Relaxed surfaces of Zn8Si18B2O47 (C2)

Miller indices refer to the conventional cell with roughly a = 62.5 Å, b = 6.7 Å, c = 5.0 Å, beta = 85.2°. A slab's termination, or an adsorbate's site, needn't be the most stable one. Unless it was free, the lattice is the bulk crystal's, which may come from another functional.

A (100) slab (2 B, 47 O, 18 Si and 8 Zn atoms), relaxed in r2SCAN with the first 49 atoms held:
75
Lattice="4.9595 0 0 0 6.7316 0 0 0 43.3862" pbc="T T F"
O 0.011 4.159 11.788
Si 2.169 0.358 12.112
O 0.621 6.685 12.321
O 3.099 5.845 12.547
Si 4.647 5.432 12.724
O 2.509 1.66 13.005
O 4.906 5.025 14.264
Si 2.768 2.066 14.545
O 4.316 2.48 14.722
O 1.834 3.319 14.947
Si 0.287 3.723 15.157
O 2.444 0.794 15.481
O 0.029 4.07 16.714
Si 2.19 0.356 17.009
O 0.653 6.621 17.161
O 3.143 5.84 17.392
Si 4.677 5.374 17.613
O 2.441 1.622 17.994
O 0.004 5.066 19.176
Si 2.86 1.689 19.569
O 4.478 1.699 19.728
Zn 0.358 3.418 20.152
Zn 0.371 6.726 20.178
O 2.283 0.348 20.299
O 2.268 3.014 20.298
O 4.766 6.362 22.013
O 4.748 3.697 22.058
Zn 2.851 6.705 22.138
Zn 2.838 3.29 22.209
O 1.993 5.014 22.637
Si 0.37 5.034 22.772
O 2.546 1.617 23.172
O 4.862 5.128 24.33
Si 2.245 1.374 24.746
O 0.728 0.859 24.948
O 3.2 0.196 25.327
Si 4.718 6.375 25.363
O 2.435 2.757 25.539
B 2.723 3.359 26.729
O 0.102 5.845 26.844
O 4.034 3.439 27.116
O 1.719 3.862 27.502
Si 0.218 4.453 27.659
O 0 4.77 29.215
Si 4.742 4.453 30.77
O 3.24 3.862 30.928
O 0.925 3.439 31.313
O 4.857 5.845 31.586
B 2.236 3.359 31.7
O 0.168 3.734 6.931
O 0.165 6.477 7.155
Zn 1.943 3.412 7.301
O 2.914 5.069 7.436
Zn 1.953 6.726 7.529
Si 4.55 5.063 7.628
O 2.514 1.732 8.095
O 4.84 4.938 9.273
Si 2.757 2.025 9.679
O 4.29 2.416 9.966
O 1.799 3.287 10.055
Si 0.241 3.722 10.254
O 2.383 0.712 10.544
O 2.494 2.775 32.914
O 1.801 0.169 33.103
Si 0.252 6.393 33.059
O 4.292 0.949 33.366
Si 2.765 1.364 33.642
O 0.019 5.215 34.123
O 2.494 1.573 35.236
Si 4.595 5.023 35.74
Zn 1.982 3.348 35.774
O 2.95 5.009 35.857
Zn 1.956 6.651 36.08
O 0.193 3.587 36.17
O 0.198 6.313 36.518

A (100) slab (2 B, 47 O, 18 Si and 8 Zn atoms), relaxed in r2SCAN:
75
Lattice="4.9595 0 0 0 6.7316 0 0 0 43.8418" pbc="T T F"
O 2.276 2 7.146
O 1.777 5.995 7.402
O 4.185 0.049 7.475
Si 0.286 5.678 7.703
Si 2.655 0.67 7.782
O 4.854 4.261 8.243
O 2.552 0.627 9.451
Si 4.648 3.667 9.757
O 0.655 2.42 10.05
O 3.122 3.231 9.958
Si 2.189 1.943 10.31
O 4.954 4.951 10.71
O 2.421 1.652 11.893
Si 0.373 5.018 12.301
O 1.986 5.026 12.475
Zn 2.818 0.02 12.871
Zn 2.828 3.306 12.881
O 4.742 3.67 13.003
O 4.728 6.342 13.017
O 2.268 2.956 14.725
O 2.25 0.293 14.781
Zn 0.353 3.298 14.846
Zn 0.341 6.62 14.931
O 4.455 1.611 15.354
Si 2.831 1.633 15.49
O 0.045 4.94 15.88
O 2.363 1.732 17.047
Si 4.704 4.706 17.455
O 3.187 4.195 17.663
O 0.699 3.532 18.044
Si 2.218 2.98 18.078
O 4.895 6.096 18.237
B 0.224 6.693 19.43
O 2.561 2.448 19.559
O 1.536 0.039 19.815
O 4.181 0.464 20.205
Si 2.678 1.051 20.365
O 2.456 1.357 21.921
Si 2.234 1.051 23.477
O 0.731 0.464 23.637
O 3.376 0.039 24.027
O 2.35 2.448 24.283
B 4.688 6.693 24.412
O 0.017 6.096 25.605
Si 2.694 2.98 25.763
O 4.212 3.532 25.798
O 1.725 4.195 26.178
Si 0.207 4.706 26.387
O 2.549 1.732 26.795
O 4.866 4.94 27.962
Si 2.08 1.633 28.352
O 0.457 1.611 28.488
Zn 4.571 6.62 28.911
Zn 4.558 3.298 28.996
O 2.661 0.293 29.061
O 2.643 2.956 29.117
O 0.17 3.67 30.839
O 0.183 6.342 30.825
Zn 2.094 0.02 30.971
Zn 2.084 3.306 30.961
O 2.925 5.026 31.367
Si 4.539 5.018 31.541
O 2.491 1.652 31.948
O 4.917 4.951 33.132
Si 2.722 1.943 33.532
O 4.257 2.42 33.792
O 1.789 3.231 33.884
Si 0.263 3.667 34.084
O 2.359 0.627 34.391
O 0.058 4.261 35.599
Si 2.257 0.67 36.06
Si 4.626 5.678 36.139
O 0.727 0.049 36.367
O 3.135 5.995 36.44
O 2.636 2 36.696

A (310) slab (4 B, 94 O, 36 Si and 16 Zn atoms), relaxed in r2SCAN with the first 54 atoms held:
150
Lattice="4.9595 0 0 2.4558 32.756 0 0 0 26.357" pbc="T T F"
Si 7.198 30.574 10.837
O 5.062 1.982 10.951
Si 4.718 3.554 10.999
O 4.971 17.861 11.111
O 4.974 20.507 11.124
O 4.478 9.548 11.218
Si 2.86 9.696 11.159
O 1.834 14.596 11.285
Zn 4.578 25.031 11.411
O 3.2 3.759 11.513
Si 5.246 14.521 11.734
O 5.147 23.128 11.738
O 2.668 25.012 11.845
O 0.728 4.323 12.028
O 2.546 6.247 12.201
Zn 2.098 23.113 12.167
O 2.354 30.227 12.413
Si 2.245 4.675 12.456
O 4.988 13.147 12.544
O 2.553 27.614 12.506
O 2.268 9.412 12.644
Si 4.647 17.362 12.609
O 4.906 15.772 12.698
O 3.099 17.658 12.948
O 5.422 25.969 12.919
Si 2.086 26.104 12.897
Zn 5.317 9.675 12.983
Si 2.697 28.982 13.374
Zn 2.838 7.679 13.496
O 5.581 18.132 13.678
O 4.748 7.948 13.837
O 2.427 20.043 13.848
O 4.216 29.118 13.91
O 2.435 4.346 14.015
Si 2.169 18.455 13.997
O 2.452 22.693 14.035
Si 4.677 12.693 14.062
O 4.963 11.111 14.25
O 3.143 13.047 14.437
O 2.65 25.791 14.394
Zn 4.565 26.016 14.682
O 6.687 28.962 14.658
Si 2.739 21.301 14.811
B 2.723 3.4 14.955
O 5.612 13.507 15.109
O 4.034 3.057 15.151
Si 5.17 28.928 15.211
Si 5.33 7.681 15.329
O 1.993 7.803 15.268
O 4.273 21.234 15.322
Zn 2.084 24.158 15.306
Si 2.19 13.796 15.505
O 2.444 15.385 15.451
O 2.509 18.007 15.511
O 5.663 15.832 7.082
Si 2.586 25.606 7.213
O 4.051 26.308 7.295
O 4.564 5.394 7.353
O 2.381 18.03 7.482
O 2.593 20.709 7.698
Zn 3.147 4.244 7.79
Si 1.815 16.571 7.797
O 2.619 24.106 7.863
O 6.532 26.666 7.871
O 2.235 2.684 8.002
O 4.981 9.102 8.01
O 3.053 11.077 7.989
Si 4.535 10.553 8.159
Si 2.785 19.313 8.421
Si 5.051 26.737 8.534
B 2.538 1.542 8.618
O 5.53 11.693 8.63
Zn 4.347 23.901 8.635
Zn 2.091 22.137 8.735
O 3.848 1.088 8.783
Si 5.303 5.497 8.756
O 1.955 5.643 8.815
O 4.324 19.113 8.916
O 2.457 13.391 9.043
O 1.539 0.701 9.113
Si 2.124 11.844 9.111
O 2.554 16.019 9.122
O 5.19 22.342 9.201
O 4.821 28.152 9.177
O 4.815 4.111 9.505
O 4.897 25.491 9.572
Si 0.09 0.81 9.813
O 4.709 6.65 9.797
Zn 5.382 8.388 9.816
O 1.847 19.186 9.768
B 4.679 29.352 9.869
Si 2.78 14.668 9.979
O 3.409 29.779 10.042
O 2.314 8.575 10.119
Zn 2.82 6.61 10.225
Si 5.261 19.167 10.222
O 5.767 30.003 10.317
O 4.324 14.573 10.411
O 2.403 11.17 10.548
O 2.971 22.318 10.551
O 7.27 32.145 10.589
Si 4.569 22.018 10.704
O 1.721 2.782 15.637
O 5.138 24.386 15.621
O 4.895 27.472 15.905
O 4.856 6.238 15.957
O 1.787 21.276 16.125
Si 0.223 2.711 16.246
O 4.796 8.855 16.328
Zn 5.307 10.797 16.296
O 4.979 30.017 16.342
Si 2.776 16.657 16.387
O 3.406 31.752 16.516
Zn 2.889 9.004 16.64
B 4.698 31.345 16.631
O 2.255 10.78 16.721
Si 5.218 21.225 16.654
O 4.33 16.612 16.799
O 5.728 32.173 16.905
O 4.932 1.356 16.998
O 2.42 13.35 17.016
Si 4.552 24.095 17.119
O 2.93 24.276 17.06
O 5.111 3.945 17.33
Si 4.696 5.462 17.364
Si 7.24 32.528 17.415
O 5.021 19.889 17.538
O 4.946 22.575 17.525
O 4.468 11.832 17.708
O 1.839 16.678 17.688
Si 2.846 11.935 17.766
Zn 4.603 27.334 17.832
O 3.156 5.574 17.915
Si 5.254 16.408 18.143
O 5.104 25.235 18.145
Zn 1.995 25.491 18.191
Si 2.159 6.737 18.311
O 2.586 8.201 18.409
O 2.793 27.152 18.443
O 0.671 6.235 18.48
O 2.917 29.832 18.582
Zn 5.634 13.251 18.757
O 5.055 14.995 18.821
Si 4.263 19.185 18.788
Si 7.019 28.583 18.796
O 2.476 32.382 18.989
O 4.836 17.72 19.06
O 2.09 12.062 19.153
O 5.53 28.275 19.155
O 3.101 19.858 19.488

A (110) slab (4 B, 94 O, 36 Si and 16 Zn atoms), relaxed in r2SCAN with the first 52 atoms held:
150
Lattice="4.9595 0 0 2.4558 31.3421 0 0 0 27.1605" pbc="T T F"
Si 2.86 10.494 11.234
O 4.216 28.22 11.202
O 4.478 10.337 11.261
Zn 4.565 25.026 11.324
Si 2.245 5.314 11.477
O 2.546 6.905 11.549
O 4.316 15.398 11.499
Zn 2.084 23.08 11.556
O 1.803 20.069 11.775
O 5.132 23.238 11.894
O 6.687 27.916 11.902
Si 5.225 19.968 12.255
O 1.834 15.264 12.359
Si 5.17 27.769 12.437
O 2.268 9.912 12.629
Si 5.246 15.099 12.783
O 4.869 26.231 12.847
O 2.435 4.673 12.937
O 4.971 18.496 12.854
Zn 5.317 10.1 13.015
Zn 2.838 8.041 13.109
O 4.988 13.589 13.295
Si 4.555 22.657 13.305
O 2.937 22.816 13.299
O 4.974 21.083 13.408
O 4.748 8.236 13.498
B 2.723 3.555 13.663
O 4.98 28.707 13.726
O 4.034 3.179 13.784
O 4.906 16.127 13.981
O 1.719 2.841 14.246
Si 4.647 17.702 14.22
B 4.692 29.955 14.197
O 3.381 30.348 14.235
O 4.963 11.247 14.549
O 5.147 23.524 14.545
O 3.099 17.922 14.612
Zn 4.578 25.453 14.614
O 5.696 30.777 14.614
Si 4.677 12.834 14.688
Si 0.218 2.748 14.85
Si 5.33 7.669 14.904
O 1.993 7.801 14.869
Zn 2.098 23.422 14.962
O 2.668 25.346 15.035
O 3.143 13.104 15.127
O 4.862 6.131 15.164
Si 7.198 30.997 15.184
O 4.959 1.235 15.333
O 5.581 18.237 15.423
Si 2.169 18.488 15.802
O 5.612 13.418 15.879
O 1.254 2.152 7.14
O 3.666 2.211 7.109
O 4.977 15.026 7.431
O 5.22 23.498 7.364
O 4.873 27.144 7.459
B 2.459 2.422 7.606
B 4.739 28.439 7.587
O 3.506 29.142 7.558
O 5.809 29.368 7.736
Zn 4.653 25.265 7.788
Si 4.697 16.432 7.927
Si 4.92 1.686 8.033
O 3.269 17.143 7.968
O 4.888 10.516 8.073
O 4.871 0.139 8.243
Zn 6.695 23.077 8.318
Si 7.229 29.799 8.306
O 4.723 5.15 8.428
O 3.01 12.483 8.382
Si 4.496 11.955 8.451
O 2.82 24.687 8.483
O 2.129 6.599 8.551
O 5.731 17.47 8.555
Si 0.686 6.33 9.061
Si 2.273 17.792 9.085
O 5.499 12.88 9.238
O 2.455 19.362 9.265
O 4.927 2.629 9.408
O 4.86 7.641 9.543
O 2.587 27.042 9.567
Si 4.573 4.159 9.718
Zn 5.39 9.517 9.682
Si 2.106 13.002 9.656
O 5.492 25.346 9.718
Si 2.135 25.493 9.69
Zn 2.96 7.772 9.788
O 2.434 14.53 9.913
O 2.361 29.599 9.929
O 2.339 9.602 9.955
O 2.371 21.93 9.959
O 3.242 4.408 10.546
O 2.528 17.047 10.496
Si 2.72 20.447 10.47
O 0.803 5.153 10.569
Si 2.701 28.203 10.653
O 2.421 12.046 10.913
O 4.252 20.228 10.978
Si 2.771 15.579 11.109
O 2.658 24.892 11.135
O 2.579 20.075 15.873
O 5.046 3.7 16.119
O 4.747 8.601 16.082
Si 2.051 26.076 16.34
Zn 5.271 10.468 16.406
Si 2.197 13.625 16.382
O 5.378 25.999 16.384
O 2.533 27.653 16.36
Si 4.663 5.23 16.533
Zn 2.839 8.614 16.5
O 2.216 10.441 16.653
O 2.345 15.209 16.73
O 2.337 22.57 16.713
O 7.297 30.295 16.652
O 3.115 5.26 16.965
Si 2.6 21.041 17.139
O 2.511 17.799 17.182
Si 2.695 28.913 17.337
O 0.667 5.675 17.732
O 2.532 12.79 17.702
O 2.565 25.395 17.73
Si 2.576 16.318 17.906
O 4.217 29.002 17.93
O 2.45 7.635 18.031
O 4.371 10.865 18.049
Si 2.77 11.189 18.03
O 4.048 21.083 18.013
Si 2.216 6.039 18.128
Zn 4.461 25.294 18.064
O 6.554 20.458 18.232
Zn 1.932 23.65 18.368
O 4.049 16.158 18.485
O 5.013 23.56 18.68
Si 5.24 28.06 18.682
O 6.696 28.672 18.651
O 4.88 18.576 19.046
Si 5.184 20.087 18.964
O 1.509 16.393 19.086
O 4.875 26.724 19.33
O 2.044 10.723 19.353
Si 4.187 22.339 19.361
O 2.679 5.697 19.621
Zn 5.362 9.924 19.551
Si 5.006 16.921 19.569
O 2.774 22.815 19.816
Zn 3.527 7.317 19.942
O 5 21.191 20.168
O 4.575 8.619 20.501
O 4.668 16.881 21.081

A (510) slab (4 B, 94 O, 36 Si and 16 Zn atoms), relaxed in r2SCAN with the first 55 atoms held:
150
Lattice="4.9595 0 0 2.4558 35.4149 0 0 0 25.6559" pbc="T T F"
O 4.478 2.757 10.665
O 3.099 11.046 10.9
O 2.65 19.306 10.851
Si 2.674 29.303 10.933
O 4.906 9.145 10.995
O 2.452 16.194 11.059
Zn 4.565 19.579 11.094
Si 5.17 22.539 11.087
O 4.988 6.536 11.318
O 2.427 13.554 11.353
O 5.581 11.643 11.532
Si 7.174 32.237 11.533
Si 2.169 12.02 11.788
O 3.381 25.606 11.778
O 2.558 30.682 11.77
O 4.98 23.894 11.927
B 4.692 25.227 11.891
Zn 2.084 17.865 12.044
O 4.869 21.27 12.049
O 5.696 26.146 11.966
O 2.456 28.085 11.951
O 5.656 32.531 12.002
O 2.268 2.88 12.092
Si 2.739 14.965 12.073
O 5.002 35.103 12.228
O 5.132 18.139 12.297
Zn 0.358 3.201 12.378
Si 2.238 26.566 12.411
O 3.184 33.179 12.406
O 4.273 14.992 12.588
Si 4.701 33.603 12.763
Si 4.677 6.364 12.893
Zn 2.838 1.33 13.243
O 3.143 6.78 13.197
O 4.963 4.842 13.364
O 2.509 11.853 13.358
O 1.803 15.16 13.385
O 4.748 1.657 13.53
O 0.653 7.354 13.775
O 2.444 9.262 13.772
Si 4.555 18.134 13.824
O 2.937 18.279 13.758
Si 5.225 15.248 13.867
Zn 4.578 21.218 13.978
O 2.354 26.51 14.024
Si 2.19 7.71 14.113
Si 2.768 10.691 14.447
O 2.668 21.278 14.409
O 4.891 33.561 14.356
O 4.974 16.716 14.514
O 5.147 19.405 14.643
O 2.553 23.957 14.587
O 4.316 10.731 14.895
O 1.993 1.773 14.963
O 4.971 14.111 14.979
O 5.065 11.432 6.199
O 3.095 3.922 7.206
Si 4.562 3.412 7.482
O 4.947 1.933 7.582
O 7.053 33.384 7.614
Si 5.092 11.669 7.682
O 0.623 4.576 7.761
O 2.46 6.371 7.916
O 2.575 9.185 7.888
O 2.317 23.361 8.089
Si 2.173 4.856 8.219
O 5.218 13.298 8.151
Si 4.451 14.654 8.201
O 2.913 14.781 8.18
Zn 5.648 32.317 8.246
O 5.249 16.023 8.411
Zn 4.503 17.837 8.435
O 2.645 18.011 8.502
Si 2.845 7.835 8.62
O 2.557 20.728 8.63
O 4.822 30.8 8.799
O 4.427 7.551 8.985
Si 2.827 33.758 8.972
O 4.44 33.876 9.016
O 4.995 10.93 9.063
Zn 2.115 16.212 9.164
Si 2.673 22.336 9.207
Si 2.108 19.382 9.319
Zn 0.408 1.422 9.412
O 5.452 19.095 9.401
B 5.149 29.798 9.621
O 2.428 4.246 9.711
O 2.301 1.593 9.765
O 4.19 22.383 9.815
O 6.46 29.364 9.822
O 7.196 35.098 9.757
O 1.956 7.718 10.019
O 2.324 32.545 9.977
Zn 5.301 35.131 10.175
Si 5.334 7.74 10.287
O 4.16 29.126 10.335
Si 2.854 2.889 10.565
Si 4.645 10.666 10.635
O 1.721 22.355 10.551
Si 0.369 1.75 15.021
Zn 2.144 19.195 15.224
Si 2.105 22.544 15.225
Si 2.718 25.47 15.189
B 5.165 32.519 15.187
O 5.446 22.391 15.26
Zn 0.348 4.964 15.396
O 6.468 32.13 15.368
O 2.4 7.538 15.687
O 1.828 10.945 15.724
O 4.236 25.683 15.702
O 4.842 0.394 15.848
O 4.796 3.049 15.824
O 2.24 4.957 15.931
O 4.167 31.879 15.875
Zn 2.881 3.202 16.113
Si 5.249 10.775 16.237
O 6.716 25.706 16.458
Si 2.686 32.131 16.456
O 4.468 6.198 16.648
Si 4.712 13.778 16.556
Si 2.846 6.307 16.698
O 5.995 18.299 16.762
O 3.335 19.398 16.802
Si 4.917 19.405 16.802
O 2.701 22.45 16.777
O 4.899 12.235 16.926
O 3.181 14.233 16.871
Zn 4.644 22.699 17.022
Si 5.2 25.567 17.016
O 5.053 9.52 17.182
O 2.675 33.555 17.239
Si 7.216 35.088 17.261
Zn 0.678 7.789 17.397
O 5.691 14.71 17.459
Zn 2.277 20.785 17.564
O 5.339 20.778 17.571
O 2.404 31.003 17.578
Si 2.233 15.118 17.821
O 2.643 2.46 17.937
O 4.988 24.273 17.898
O 4.954 26.903 17.939
B 4.561 28.167 17.881
O 3.21 28.486 17.866
O 5.476 29.214 17.867
O 5.708 35.19 17.893
Si 2.242 0.994 18.039
O 2.099 6.706 18.041
Si 2.063 29.559 18.172
O 0.78 0.456 18.323
O 2.689 16.13 18.844

A (100) slab (4 B, 94 O, 36 Si and 16 Zn atoms), relaxed in r2SCAN:
150
Lattice="6.7316 0 0 0 9.9189 0 0 0 45.1009" pbc="T T F"
O 4.722 9.714 6.868
Si 4.53 0.168 8.323
O 3.912 1.717 8.65
O 3.853 6.73 8.719
O 3.363 4.02 8.969
Si 4.294 5.265 9.031
O 3.496 9.079 9.238
O 5.857 0.178 9.343
B 3.352 2.627 9.396
O 5.813 5.029 9.387
B 3.352 7.809 9.519
O 2.75 2.461 10.612
O 2.759 7.358 10.676
O 0.18 8.155 10.848
Si 6.359 9.692 10.78
O 0.201 3.18 10.902
Si 6.417 4.69 10.884
O 0.875 5.687 11.246
O 0.872 0.697 11.27
Si 1.398 2.202 11.439
Si 1.356 7.231 11.449
O 5.11 4.889 11.838
O 5.146 9.798 11.874
O 1.651 2.536 13.008
O 1.598 7.51 13.026
Si 5.048 0.369 13.411
Si 5.024 5.333 13.423
O 5.032 1.995 13.545
O 5.003 6.951 13.559
Zn 0.001 2.832 14.037
Zn 3.309 2.818 13.989
Zn 3.279 7.817 13.972
O 3.693 4.739 14.127
O 6.364 4.755 14.145
Zn 6.691 7.826 14.057
O 3.705 9.718 14.134
O 6.365 9.733 14.197
O 0.356 2.29 15.887
O 3.023 2.267 15.9
O 0.346 7.236 15.888
O 3.012 7.23 15.883
Zn 3.42 0.353 16.039
Zn 6.727 0.379 16.024
Zn 3.418 5.323 16.035
Zn 6.73 5.323 15.991
O 1.703 4.48 16.456
O 1.699 9.436 16.462
Si 1.695 2.862 16.621
Si 1.686 7.817 16.616
O 5.066 0.005 17.018
O 5.071 4.961 17
O 1.622 2.446 18.197
O 1.624 7.397 18.191
Si 5.376 4.677 18.566
Si 5.376 9.636 18.58
O 5.839 3.142 18.79
O 5.843 8.103 18.8
O 6.623 0.654 19.029
O 6.621 5.611 19.021
Si 0.355 2.193 19.18
Si 0.358 7.148 19.176
O 4.071 0.029 19.477
O 4.071 4.989 19.464
O 0.789 2.449 20.709
O 0.8 7.399 20.703
Si 3.724 0.288 21.033
Si 3.726 5.244 21.022
O 3.314 1.835 21.241
O 3.327 6.793 21.235
O 2.479 4.318 21.457
O 2.484 9.273 21.469
Si 2.063 2.771 21.643
Si 2.072 7.723 21.64
O 5.026 4.897 21.916
O 5.03 9.875 21.923
O 1.66 2.518 23.185
O 1.664 7.46 23.178
Si 5.429 4.644 23.458
Si 5.438 9.611 23.461
O 5.845 3.097 23.644
O 5.85 8.062 23.631
O 6.693 0.623 23.866
O 6.68 5.581 23.86
Si 0.36 2.171 24.079
Si 0.358 7.127 24.068
O 4.166 0.016 24.397
O 4.154 4.967 24.392
O 0.705 2.426 25.637
O 0.705 7.386 25.624
Si 3.724 0.268 25.925
Si 3.721 5.223 25.921
O 3.256 1.804 26.08
O 3.257 6.761 26.072
O 2.473 4.273 26.311
O 2.477 9.232 26.301
Si 2.01 2.739 26.535
Si 2.01 7.698 26.521
O 4.99 0.018 26.91
O 4.988 4.97 26.904
O 1.705 2.455 28.101
O 1.7 7.41 28.083
Si 5.061 4.553 28.48
Si 5.052 9.517 28.485
O 5.069 2.935 28.645
O 5.065 7.898 28.639
Zn 0.052 2.092 29.066
Zn 3.364 2.093 29.11
Zn 3.362 7.036 29.077
Zn 0.055 7.062 29.062
O 3.712 0.18 29.212
O 6.378 0.186 29.218
O 3.722 5.126 29.214
O 6.388 5.148 29.201
O 2.999 7.601 30.904
O 0.327 2.677 30.974
O 2.998 2.66 30.956
O 0.339 7.616 30.967
Zn 3.325 9.508 31.043
Zn 3.367 4.583 31.064
Zn 6.675 4.597 31.112
Zn 6.645 9.517 31.129
O 1.637 0.464 31.542
O 1.666 5.42 31.556
Si 1.658 2.083 31.678
Si 1.682 7.046 31.69
O 5.016 4.879 32.093
O 4.964 9.824 32.075
O 1.78 7.536 33.227
O 1.744 2.526 33.262
Si 4.722 0.185 33.652
Si 4.764 5.213 33.661
O 4.238 6.719 33.831
O 4.241 1.728 33.855
Si 3.051 2.725 34.217
O 3.567 4.236 34.198
Si 2.993 7.642 34.321
O 3.545 9.18 34.253
O 6.124 0.057 34.425
O 6.116 4.954 34.489
B 6.718 9.525 35.581
O 2.447 2.386 35.714
B 6.718 4.788 35.705
O 2.491 7.237 35.758
O 0.13 8.255 35.863
Si 0.928 2.15 36.07
O 6.729 3.396 36.132
O 0.487 0.686 36.382
O 0.547 5.699 36.45
Si 1.164 7.248 36.778
O 1.357 7.62 38.233
